Relaxed structures from a DFT study of Ni on Ge's site in Ge (Fd-3m)

They can include metastable forms and reference structures, such as a clean host or a free molecule. Learned potentials proposed many of the starting structures, and made any amorphous part.

A periodic cell (Ge215Ni, net moment 2 μB), relaxed in HSE06:
216
Lattice="-16.9712 0.0001 0 -0.0001 16.9732 0 0 0 -16.9735" pbc="T T T"
Ge -10.629 0.689 -16.287
Ge -4.95 0.704 -16.266
Ge -13.436 3.529 -16.266
Ge -7.782 3.533 -16.267
Ge -2.119 3.533 -16.266
Ge -16.263 6.364 -16.265
Ge -10.609 6.364 -16.267
Ge -4.95 6.367 -16.266
Ge -13.436 9.201 -16.266
Ge -7.785 9.199 -16.27
Ge -2.116 9.199 -16.262
Ge -16.242 12.043 -16.269
Ge -10.63 12.043 -16.264
Ge -4.95 12.025 -16.266
Ni -13.437 14.882 -16.265
Ge -7.788 14.851 -16.269
Ge -2.112 14.851 -16.263
Ge -16.243 0.69 -16.246
Ge -12.025 2.105 -14.855
Ge -6.368 2.117 -14.854
Ge -14.849 4.947 -14.853
Ge -9.197 4.946 -14.854
Ge -3.537 4.948 -14.851
Ge -12.024 7.779 -14.855
Ge -6.369 7.782 -14.852
Ge -0.708 7.777 -14.851
Ge -9.203 10.616 -14.854
Ge -3.535 10.61 -14.852
Ge -6.368 13.44 -14.856
Ge -12.119 13.49 -14.947
Ge -14.788 16.185 -14.91
Ge -9.21 16.265 -14.86
Ge -3.533 16.264 -14.853
Ge -0.701 2.116 -14.849
Ge -14.855 10.609 -14.847
Ge -0.697 13.437 -14.846
Ge -13.456 0.691 -13.456
Ge -13.434 12.041 -13.458
Ge -10.652 14.845 -13.481
Ge -7.786 0.703 -13.442
Ge -2.121 0.707 -13.437
Ge -16.265 3.536 -13.437
Ge -10.612 3.53 -13.442
Ge -4.953 3.534 -13.439
Ge -13.437 6.364 -13.439
Ge -7.782 6.365 -13.44
Ge -2.124 6.364 -13.437
Ge -16.266 9.191 -13.435
Ge -10.612 9.198 -13.442
Ge -4.953 9.196 -13.439
Ge -7.785 12.027 -13.443
Ge -2.119 12.024 -13.438
Ge -16.255 14.869 -13.446
Ge -4.951 14.851 -13.44
Ge -14.853 2.117 -12.027
Ge -9.197 2.118 -12.027
Ge -3.538 2.12 -12.023
Ge -12.024 4.946 -12.026
Ge -6.367 4.95 -12.025
Ge -0.709 4.951 -12.021
Ge -14.851 7.777 -12.023
Ge -9.196 7.78 -12.025
Ge -3.538 7.78 -12.023
Ge -12.024 10.615 -12.031
Ge -6.368 10.611 -12.025
Ge -0.707 10.608 -12.023
Ge -14.856 13.437 -12.033
Ge -9.215 13.439 -12.045
Ge -3.535 13.438 -12.024
Ge -12.029 16.266 -12.038
Ge -6.368 16.264 -12.027
Ge -0.708 16.266 -12.022
Ge -16.265 0.707 -10.609
Ge -10.612 0.703 -10.615
Ge -4.952 0.706 -10.61
Ge -13.436 3.533 -10.611
Ge -7.781 3.535 -10.611
Ge -2.122 3.535 -10.608
Ge -16.265 6.364 -10.606
Ge -10.61 6.365 -10.612
Ge -4.952 6.365 -10.609
Ge -13.44 9.198 -10.614
Ge -7.782 9.196 -10.611
Ge -2.122 9.195 -10.608
Ge -16.264 12.024 -10.61
Ge -10.613 12.027 -10.614
Ge -4.952 12.025 -10.611
Ge -13.439 14.851 -10.617
Ge -7.792 14.853 -10.621
Ge -2.122 14.851 -10.608
Ge -12.024 2.118 -9.197
Ge -6.366 2.12 -9.195
Ge -0.707 2.12 -9.192
Ge -14.851 4.949 -9.193
Ge -9.195 4.95 -9.196
Ge -3.536 4.95 -9.194
Ge -12.022 7.781 -9.198
Ge -6.366 7.78 -9.195
Ge -0.707 7.78 -9.192
Ge -14.85 10.61 -9.194
Ge -9.195 10.61 -9.197
Ge -3.537 10.61 -9.193
Ge -12.026 13.44 -9.197
Ge -6.37 13.437 -9.2
Ge -0.706 13.438 -9.194
Ge -14.849 16.264 -9.196
Ge -9.197 16.264 -9.197
Ge -3.537 16.265 -9.193
Ge -13.436 0.704 -7.779
Ge -7.78 0.706 -7.781
Ge -2.121 0.706 -7.777
Ge -16.263 3.534 -7.776
Ge -10.608 3.534 -7.782
Ge -4.95 3.536 -7.779
Ge -13.436 6.367 -7.779
Ge -7.78 6.365 -7.781
Ge -2.121 6.365 -7.778
Ge -16.263 9.196 -7.777
Ge -10.609 9.196 -7.782
Ge -4.95 9.195 -7.779
Ge -13.436 12.024 -7.779
Ge -7.781 12.025 -7.781
Ge -2.12 12.025 -7.778
Ge -16.262 14.851 -7.779
Ge -10.61 14.851 -7.78
Ge -4.95 14.852 -7.779
Ge -14.848 2.118 -6.362
Ge -9.193 2.121 -6.367
Ge -3.535 2.12 -6.363
Ge -12.021 4.949 -6.366
Ge -6.364 4.95 -6.365
Ge -0.706 4.95 -6.363
Ge -14.849 7.781 -6.361
Ge -9.193 7.78 -6.367
Ge -3.535 7.78 -6.364
Ge -12.021 10.61 -6.365
Ge -6.364 10.61 -6.365
Ge -0.706 10.61 -6.361
Ge -14.846 13.44 -6.362
Ge -9.194 13.438 -6.364
Ge -3.53 13.437 -6.359
Ge -12.023 16.264 -6.362
Ge -6.364 16.265 -6.365
Ge -0.703 16.264 -6.362
Ge -7.778 3.535 -4.951
Ge -10.607 6.364 -4.953
Ge -7.778 9.195 -4.951
Ge -7.778 14.851 -4.951
Ge -16.26 0.703 -4.944
Ge -10.607 0.707 -4.95
Ge -4.948 0.706 -4.949
Ge -13.435 3.533 -4.948
Ge -2.119 3.535 -4.948
Ge -16.262 6.365 -4.947
Ge -4.949 6.365 -4.949
Ge -13.432 9.198 -4.945
Ge -2.119 9.196 -4.948
Ge -16.259 12.027 -4.944
Ge -10.608 12.024 -4.949
Ge -4.949 12.025 -4.948
Ge -13.433 14.851 -4.942
Ge -2.109 14.853 -4.938
Ge -12.019 2.117 -3.531
Ge -6.363 2.12 -3.535
Ge -0.704 2.118 -3.532
Ge -14.848 4.946 -3.532
Ge -3.534 4.95 -3.534
Ge -9.192 4.951 -3.537
Ge -12.021 7.777 -3.536
Ge -6.363 7.781 -3.536
Ge -0.705 7.78 -3.533
Ge -14.848 10.615 -3.528
Ge -9.193 10.608 -3.536
Ge -3.532 10.611 -3.534
Ge -12.016 13.437 -3.526
Ge -6.365 13.438 -3.535
Ge -0.685 13.439 -3.514
Ge -14.842 16.266 -3.521
Ge -9.192 16.266 -3.537
Ge -3.532 16.264 -3.532
Ge -13.415 0.691 -2.102
Ge -7.78 0.707 -2.122
Ge -2.115 0.703 -2.117
Ge -16.26 3.53 -2.117
Ge -10.607 3.536 -2.122
Ge -4.947 3.534 -2.12
Ge -13.435 6.364 -2.12
Ge -7.776 6.364 -2.122
Ge -2.118 6.365 -2.119
Ge -16.26 9.198 -2.117
Ge -10.605 9.191 -2.124
Ge -4.948 9.196 -2.12
Ge -13.438 12.041 -2.101
Ge -7.781 12.024 -2.121
Ge -2.115 12.027 -2.116
Ge -16.22 14.845 -2.078
Ge -10.617 14.87 -2.113
Ge -4.95 14.851 -2.119
Ge -14.846 2.105 -0.704
Ge -9.199 2.116 -0.709
Ge -3.532 2.117 -0.705
Ge -12.023 4.947 -0.706
Ge -6.364 4.948 -0.708
Ge -0.704 4.946 -0.705
Ge -14.847 7.779 -0.704
Ge -9.193 7.777 -0.708
Ge -3.532 7.782 -0.706
Ge -12.017 10.609 -0.712
Ge -6.365 10.61 -0.707
Ge -0.698 10.616 -0.704
Ge -9.204 13.438 -0.713
Ge -3.533 13.44 -0.703
Ge -6.368 16.264 -0.706
Ge -0.691 16.265 -0.699
Ge -14.752 13.49 -0.612
Ge -12.085 16.184 -0.648

A periodic cell (Ge215Ni, charge -2, net moment 2 μB), relaxed in HSE06:
216
Lattice="-16.9712 0.0001 0 -0.0001 16.9732 0 0 0 -16.9735" pbc="T T T"
Ge -16.4 11.888 -16.402
Ge -16.27 0.699 -16.272
Ge -10.618 0.707 -16.269
Ge -4.945 0.705 -16.266
Ge -13.447 3.549 -16.268
Ge -7.783 3.531 -16.266
Ge -2.118 3.548 -16.269
Ge -16.279 6.424 -16.28
Ge -10.612 6.368 -16.267
Ge -4.95 6.369 -16.273
Ge -13.463 9.199 -16.271
Ge -7.775 9.197 -16.267
Ge -10.615 12.022 -16.271
Ge -4.937 12.03 -16.259
Ge -13.455 14.831 -16.284
Ge -2.123 14.821 -16.264
Ge -7.781 14.856 -16.265
Ge -2.138 9.321 -16.249
Ge -12.034 2.126 -14.856
Ge -6.363 2.12 -14.852
Ge -0.708 2.124 -14.858
Ge -9.198 4.95 -14.853
Ge -14.87 4.983 -14.872
Ge -12.033 7.79 -14.864
Ge -0.764 7.82 -14.87
Ge -14.894 10.647 -14.895
Ge -9.195 10.61 -14.855
Ge -12.033 13.435 -14.855
Ge -6.365 13.438 -14.856
Ge -0.675 13.387 -14.896
Ge -14.856 16.252 -14.858
Ge -9.2 16.269 -14.853
Ge -3.527 16.257 -14.86
Ge -3.538 4.958 -14.85
Ge -6.367 7.777 -14.848
Ge -3.587 10.595 -14.8
Ge -16.269 9.199 -13.464
Ge -13.453 12.01 -13.454
Ge -2.128 12.03 -13.45
Ge -16.283 14.831 -13.456
Ge -13.445 0.702 -13.446
Ge -7.78 0.706 -13.438
Ge -2.122 0.705 -13.442
Ge -16.266 3.549 -13.449
Ge -10.614 3.535 -13.44
Ge -4.948 3.536 -13.439
Ge -13.442 6.373 -13.444
Ge -7.783 6.364 -13.439
Ge -2.115 6.368 -13.437
Ge -10.613 9.195 -13.442
Ge -4.987 9.194 -13.4
Ge -7.781 12.025 -13.437
Ge -10.614 14.849 -13.443
Ge -4.949 14.852 -13.439
Ge -14.855 2.126 -12.035
Ge -9.195 2.123 -12.024
Ge -3.535 2.12 -12.024
Ge -0.714 4.948 -12.02
Ge -12.028 4.954 -12.03
Ge -6.364 4.952 -12.023
Ge -14.862 7.79 -12.034
Ge -9.197 7.781 -12.025
Ge -3.54 7.777 -12.02
Ge -12.029 10.612 -12.03
Ge -6.387 10.61 -12
Ge -0.711 10.609 -12.038
Ge -14.854 13.435 -12.034
Ge -9.197 13.439 -12.025
Ge -3.531 13.438 -12.022
Ge -12.026 16.267 -12.028
Ge -6.364 16.265 -12.023
Ge -0.705 16.259 -12.032
Ge -16.267 0.707 -10.619
Ge -10.609 0.706 -10.61
Ge -4.949 0.706 -10.607
Ge -13.439 3.535 -10.615
Ge -7.779 3.537 -10.608
Ge -2.121 3.531 -10.603
Ge -16.266 6.368 -10.613
Ge -10.611 6.365 -10.612
Ge -4.949 6.364 -10.604
Ge -13.441 9.195 -10.614
Ge -7.79 9.193 -10.597
Ge -2.12 9.197 -10.612
Ge -16.269 12.022 -10.616
Ge -10.611 12.021 -10.612
Ge -4.95 12.025 -10.606
Ge -13.441 14.849 -10.615
Ge -7.779 14.85 -10.608
Ge -2.123 14.856 -10.606
Ge -12.023 2.123 -9.196
Ge -6.363 2.123 -9.191
Ge -0.707 2.114 -9.194
Ge -14.852 4.95 -9.199
Ge -3.534 4.95 -9.188
Ge -9.193 4.954 -9.194
Ge -12.024 7.781 -9.198
Ge -6.362 7.781 -9.19
Ge -0.707 7.782 -9.194
Ge -14.853 10.61 -9.196
Ge -9.193 10.612 -9.194
Ge -3.533 10.61 -9.191
Ge -12.024 13.439 -9.198
Ge -6.362 13.439 -9.189
Ge -0.707 13.437 -9.194
Ge -14.852 16.269 -9.201
Ge -9.193 16.266 -9.194
Ge -3.534 16.269 -9.187
Ge -13.436 0.707 -7.781
Ge -7.776 0.706 -7.777
Ge -2.118 0.707 -7.769
Ge -16.265 3.532 -7.784
Ge -10.607 3.537 -7.779
Ge -4.947 3.535 -7.773
Ge -13.437 6.364 -7.784
Ge -7.775 6.365 -7.775
Ge -2.12 6.368 -7.775
Ge -16.266 9.198 -7.775
Ge -10.596 9.193 -7.791
Ge -4.945 9.194 -7.774
Ge -13.436 12.025 -7.781
Ge -7.775 12.021 -7.776
Ge -2.117 12.022 -7.772
Ge -10.607 14.85 -7.779
Ge -4.945 14.849 -7.772
Ge -16.263 14.856 -7.782
Ge -14.851 2.12 -6.364
Ge -9.191 2.123 -6.363
Ge -3.531 2.126 -6.353
Ge -0.701 4.948 -6.367
Ge -12.022 4.952 -6.364
Ge -6.357 4.954 -6.358
Ge -14.846 7.777 -6.367
Ge -9.189 7.781 -6.363
Ge -3.524 7.79 -6.353
Ge -11.999 10.61 -6.388
Ge -6.357 10.612 -6.357
Ge -14.855 13.438 -6.365
Ge -9.189 13.439 -6.362
Ge -3.532 13.435 -6.353
Ge -12.022 16.265 -6.364
Ge -6.36 16.267 -6.36
Ge -0.709 16.259 -6.356
Ge -0.704 10.609 -6.35
Ge -16.271 6.369 -4.951
Ge -13.399 9.194 -4.987
Ge -16.264 0.705 -4.946
Ge -10.606 0.707 -4.95
Ge -4.941 0.702 -4.941
Ge -13.437 3.537 -4.949
Ge -7.772 3.535 -4.947
Ge -2.12 3.549 -4.939
Ge -10.603 6.364 -4.949
Ge -4.944 6.373 -4.944
Ge -7.773 9.194 -4.945
Ge -2.117 9.199 -4.923
Ge -16.258 12.03 -4.938
Ge -10.605 12.025 -4.95
Ge -4.933 12.01 -4.934
Ge -7.772 14.849 -4.945
Ge -2.103 14.831 -4.932
Ge -13.437 14.852 -4.949
Ge -14.799 10.596 -3.587
Ge -12.022 2.12 -3.535
Ge -6.352 2.126 -3.531
Ge -0.707 2.124 -3.53
Ge -9.188 4.95 -3.534
Ge -14.848 4.958 -3.538
Ge -3.516 4.983 -3.516
Ge -12.019 7.777 -3.539
Ge -6.353 7.79 -3.524
Ge -0.65 7.821 -3.517
Ge -9.191 10.61 -3.533
Ge -3.492 10.647 -3.492
Ge -12.021 13.438 -3.531
Ge -6.353 13.435 -3.532
Ge -0.739 13.388 -3.492
Ge -14.859 16.257 -3.527
Ge -9.186 16.269 -3.534
Ge -3.53 16.252 -3.53
Ge -13.44 0.705 -2.121
Ge -7.768 0.707 -2.118
Ge -2.116 0.699 -2.116
Ge -16.268 3.548 -2.118
Ge -10.603 3.532 -2.121
Ge -4.939 3.549 -2.119
Ge -13.436 6.369 -2.115
Ge -7.774 6.368 -2.12
Ge -2.107 6.424 -2.107
Ge -10.611 9.197 -2.12
Ge -4.923 9.199 -2.116
Ge -16.248 9.322 -2.138
Ge -13.449 12.03 -2.128
Ge -7.771 12.022 -2.116
Ge -16.263 14.821 -2.123
Ge -4.931 14.831 -2.103
Ge -10.605 14.856 -2.123
Ge -1.986 11.888 -1.986
Ge -14.869 7.821 -0.764
Ge -14.856 2.124 -0.707
Ge -9.193 2.114 -0.707
Ge -3.53 2.124 -0.707
Ge -12.019 4.948 -0.713
Ge -6.367 4.948 -0.701
Ge -0.707 4.977 -0.707
Ge -9.193 7.782 -0.707
Ni -0.708 10.42 -0.707
Ge -12.037 10.61 -0.711
Ge -6.349 10.61 -0.703
Ge -14.894 13.387 -0.675
Ge -9.193 13.437 -0.707
Ge -3.492 13.387 -0.739
Ge -0.707 16.242 -0.707
Ge -12.031 16.259 -0.705
Ge -6.355 16.259 -0.709
Ge -3.517 7.821 -0.65

A periodic cell (Ge215Ni, charge -1, net moment 1 μB), relaxed in HSE06:
216
Lattice="-16.9712 0.0001 0 -0.0001 16.9732 0 0 0 -16.9735" pbc="T T T"
Ge -16.27 0.714 -16.266
Ge -10.606 0.709 -16.268
Ge -4.955 0.716 -16.257
Ge -13.439 3.538 -16.274
Ge -7.775 3.539 -16.253
Ge -16.273 6.37 -16.257
Ge -10.599 6.36 -16.257
Ge -13.432 9.192 -16.274
Ge -2.124 9.191 -16.253
Ge -16.265 12.022 -16.268
Ge -10.601 12.017 -16.266
Ge -4.945 12.014 -16.257
Ge -7.776 14.848 -16.274
Ge -13.436 14.852 -16.264
Ge -2.124 14.855 -16.274
Ge -2.143 3.558 -16.227
Ge -4.95 6.365 -16.237
Ge -7.757 9.172 -16.227
Ge -12.028 2.123 -14.859
Ge -14.851 4.952 -14.854
Ge -12.021 7.778 -14.854
Ge -14.844 10.608 -14.859
Ge -12.017 13.433 -14.854
Ge -6.363 13.437 -14.854
Ge -0.708 13.444 -14.859
Ge -14.854 16.27 -14.854
Ge -9.192 16.26 -14.859
Ge -3.537 16.267 -14.855
Ge -6.362 2.134 -14.828
Ge -0.712 2.127 -14.846
Ge -9.18 4.953 -14.828
Ge -3.555 4.97 -14.783
Ge -6.345 7.761 -14.783
Ge -0.72 7.777 -14.828
Ge -9.188 10.604 -14.846
Ge -3.538 10.596 -14.828
Ge -13.438 0.708 -13.438
Ge -7.783 0.699 -13.439
Ge -2.127 0.708 -13.436
Ge -16.265 3.542 -13.436
Ge -10.615 3.532 -13.439
Ge -4.993 3.566 -13.364
Ge -7.748 6.322 -13.364
Ge -13.436 6.365 -13.438
Ge -2.152 6.408 -13.364
Ge -16.256 9.199 -13.439
Ge -10.606 9.188 -13.436
Ge -4.907 9.164 -13.364
Ge -13.433 12.022 -13.438
Ge -7.773 12.022 -13.436
Ge -2.117 12.031 -13.439
Ge -10.606 14.849 -13.438
Ge -16.265 14.854 -13.438
Ge -4.95 14.852 -13.438
Ge -14.851 2.124 -12.023
Ge -9.245 2.069 -12.033
Ge -3.532 2.128 -12.02
Ge -0.714 4.947 -12.02
Ge -12.022 4.951 -12.021
Ge -14.849 7.779 -12.021
Ge -9.186 7.783 -12.02
Ge -12.02 10.606 -12.023
Ge -6.368 10.602 -12.02
Ge -0.655 10.661 -12.033
Ge -9.19 13.436 -12.023
Ge -3.536 13.438 -12.021
Ge -14.837 13.451 -12.026
Ge -12.035 16.253 -12.026
Ge -6.364 16.266 -12.021
Ge -0.71 16.268 -12.023
Ge -6.407 4.908 -11.831
Ge -3.493 7.823 -11.831
Ni -4.95 6.365 -10.828
Ge -16.265 0.708 -10.609
Ge -10.636 0.678 -10.603
Ge -4.953 0.713 -10.608
Ge -7.865 3.449 -10.598
Ge -13.438 3.538 -10.607
Ge -2.128 3.543 -10.593
Ge -16.27 6.368 -10.608
Ge -10.601 6.362 -10.608
Ge -13.433 9.193 -10.607
Ge -7.772 9.187 -10.593
Ge -2.035 9.281 -10.598
Ge -10.606 12.022 -10.609
Ge -4.947 12.017 -10.608
Ge -16.235 12.052 -10.603
Ge -7.777 14.849 -10.607
Ge -13.436 14.852 -10.605
Ge -2.123 14.854 -10.607
Ge -3.641 5.056 -9.397
Ge -6.259 7.674 -9.398
Ge -12.026 2.12 -9.191
Ge -6.376 2.116 -9.185
Ge -0.707 2.122 -9.197
Ge -9.199 4.939 -9.185
Ge -14.853 4.954 -9.194
Ge -12.018 7.776 -9.194
Ge -0.701 7.791 -9.185
Ge -14.845 10.61 -9.191
Ge -9.193 10.608 -9.197
Ge -3.524 10.615 -9.185
Ge -12.02 13.436 -9.194
Ge -6.36 13.434 -9.194
Ge -0.706 13.443 -9.191
Ge -14.851 16.268 -9.194
Ge -9.194 16.261 -9.191
Ge -3.54 16.269 -9.194
Ge -4.927 3.59 -7.862
Ge -2.175 6.342 -7.862
Ge -7.724 6.388 -7.862
Ge -4.973 9.14 -7.862
Ge -13.441 0.709 -7.776
Ge -7.779 0.697 -7.771
Ge -2.124 0.713 -7.781
Ge -16.27 3.539 -7.781
Ge -10.617 3.536 -7.771
Ge -13.436 6.365 -7.777
Ge -16.254 9.194 -7.771
Ge -10.601 9.191 -7.781
Ge -13.43 12.021 -7.776
Ge -7.776 12.017 -7.781
Ge -2.121 12.033 -7.771
Ge -10.605 14.846 -7.776
Ge -16.266 14.857 -7.776
Ge -4.95 14.852 -7.777
Ge -14.855 2.127 -6.362
Ge -9.192 2.122 -6.364
Ge -3.551 2.151 -6.405
Ge -12.027 4.95 -6.356
Ge -6.359 4.956 -6.412
Ge -0.737 4.966 -6.405
Ge -14.844 7.78 -6.356
Ge -9.163 7.764 -6.405
Ge -3.541 7.774 -6.412
Ge -12.016 10.604 -6.362
Ge -6.349 10.579 -6.405
Ge -0.708 10.608 -6.364
Ge -14.85 13.437 -6.366
Ge -9.188 13.432 -6.362
Ge -3.535 13.443 -6.356
Ge -12.021 16.267 -6.366
Ge -6.365 16.26 -6.356
Ge -0.712 16.271 -6.362
Ge -4.949 0.726 -4.968
Ge -7.766 3.549 -4.972
Ge -2.132 3.547 -4.972
Ge -16.283 6.364 -4.968
Ge -10.588 6.366 -4.968
Ge -4.95 6.365 -4.98
Ge -7.768 9.183 -4.972
Ge -2.134 9.182 -4.972
Ge -4.951 12.004 -4.968
Ge -13.436 14.852 -4.951
Ge -16.27 0.713 -4.947
Ge -10.607 0.708 -4.949
Ge -13.443 3.538 -4.942
Ge -13.428 9.192 -4.942
Ge -16.265 12.022 -4.949
Ge -10.601 12.017 -4.947
Ge -7.777 14.844 -4.942
Ge -2.123 14.86 -4.942
Ge -12.021 2.123 -3.534
Ge -6.362 2.133 -3.544
Ge -0.72 2.134 -3.544
Ge -14.867 4.954 -3.538
Ge -9.181 4.953 -3.544
Ge -3.543 4.958 -3.548
Ge -12.004 7.776 -3.538
Ge -6.357 7.773 -3.548
Ge -0.718 7.777 -3.544
Ge -14.85 10.607 -3.534
Ge -9.18 10.596 -3.544
Ge -3.538 10.597 -3.544
Ge -12.019 13.435 -3.538
Ge -6.361 13.42 -3.538
Ge -0.709 13.437 -3.534
Ge -14.852 16.268 -3.538
Ge -9.191 16.266 -3.534
Ge -3.539 16.283 -3.538
Ge -13.438 0.709 -2.121
Ge -7.775 0.715 -2.126
Ge -2.129 0.725 -2.117
Ge -16.281 3.544 -2.117
Ge -10.599 3.54 -2.126
Ge -4.95 3.545 -2.12
Ge -13.436 6.365 -2.128
Ge -7.77 6.365 -2.12
Ge -2.13 6.365 -2.12
Ge -16.272 9.19 -2.126
Ge -10.59 9.187 -2.117
Ge -4.95 9.185 -2.12
Ge -13.433 12.022 -2.121
Ge -7.771 12.006 -2.117
Ge -2.125 12.015 -2.126
Ge -10.606 14.849 -2.121
Ge -16.265 14.854 -2.121
Ge -4.95 14.852 -2.128
Ge -14.858 2.126 -0.712
Ge -9.188 2.127 -0.704
Ge -3.54 2.139 -0.691
Ge -12.017 4.951 -0.71
Ge -6.359 4.956 -0.694
Ge -0.724 4.955 -0.691
Ge -14.854 7.779 -0.71
Ge -9.176 7.775 -0.691
Ge -3.541 7.775 -0.694
Ge -12.013 10.605 -0.712
Ge -6.36 10.591 -0.691
Ge -0.712 10.603 -0.704
Ge -14.849 13.438 -0.707
Ge -9.189 13.429 -0.712
Ge -3.536 13.433 -0.71
Ge -12.022 16.266 -0.707
Ge -6.364 16.271 -0.71
Ge -0.711 16.274 -0.712
